Relaxed surfaces of Hf4RhHg (P4/mmm)

Miller indices refer to the conventional cell with roughly a = 3.2 Å, c = 11.2 Å. A slab's termination, or an adsorbate's site, needn't be the most stable one. Unless it was free, the lattice is the bulk crystal's, which may come from another functional.

A (001) slab (8 Hf, 2 Hg and 2 Rh atoms), relaxed in PBEsol:
12
Lattice="4.5777 0 0 0 4.5777 0 0 0 26.2309" pbc="T T F"
Hg 2.289 0 7.597
Hf 0 0 9.534
Hf 2.289 2.289 9.534
Hf 2.289 0 11.523
Hf 0 2.289 11.492
Rh 0 0 13.115
Rh 2.289 2.289 13.115
Hf 2.289 0 14.739
Hf 0 2.289 14.708
Hf 0 0 16.697
Hf 2.289 2.289 16.697
Hg 0 2.289 18.634

A (001) slab (4 Hf, 1 Hg and 1 Rh atoms), relaxed in PBEsol with the first 2 atoms held:
6
Lattice="3.2369 0 0 0 3.2369 0 0 0 24.2427" pbc="T T F"
Rh 0 0 11.127
Hf 1.618 1.618 12.75
Hf 0 0 7.569
Hf 1.618 1.618 9.495
Hf 0 0 14.756
Hg 1.618 1.618 16.658

A (103) slab (20 Hf, 5 Hg and 5 Rh atoms), relaxed in PBEsol:
30
Lattice="3.2369 0 0 0 14.8469 0 0 0 25.1195" pbc="T T F"
Hf 1.618 0.037 7.498
Hg 1.618 5.265 7.524
Hf 0 2.663 7.592
Hf 0 7.901 7.818
Hf 1.618 10.524 7.868
Rh 0 12.749 8.007
Hf 0 0.668 9.977
Hg 1.618 3.27 10.028
Hf 0 5.83 10.123
Rh 0 10.603 10.101
Hf 1.618 12.939 10.081
Hf 1.618 8.378 10.298
Hf 0 3.607 12.519
Hf 1.618 10.806 12.466
Hg 1.618 1.072 12.56
Rh 0 8.496 12.56
Hf 0 13.384 12.6
Hf 1.618 6.186 12.653
Hf 1.618 8.613 14.821
Hf 1.618 4.052 15.038
Rh 0 6.388 15.018
Hf 0 11.161 14.996
Hf 0 1.476 15.143
Hg 1.618 13.721 15.091
Rh 0 4.243 17.113
Hf 1.618 6.467 17.252
Hf 0 9.09 17.302
Hf 0 14.328 17.528
Hf 1.618 2.108 17.621
Hg 1.618 11.726 17.596
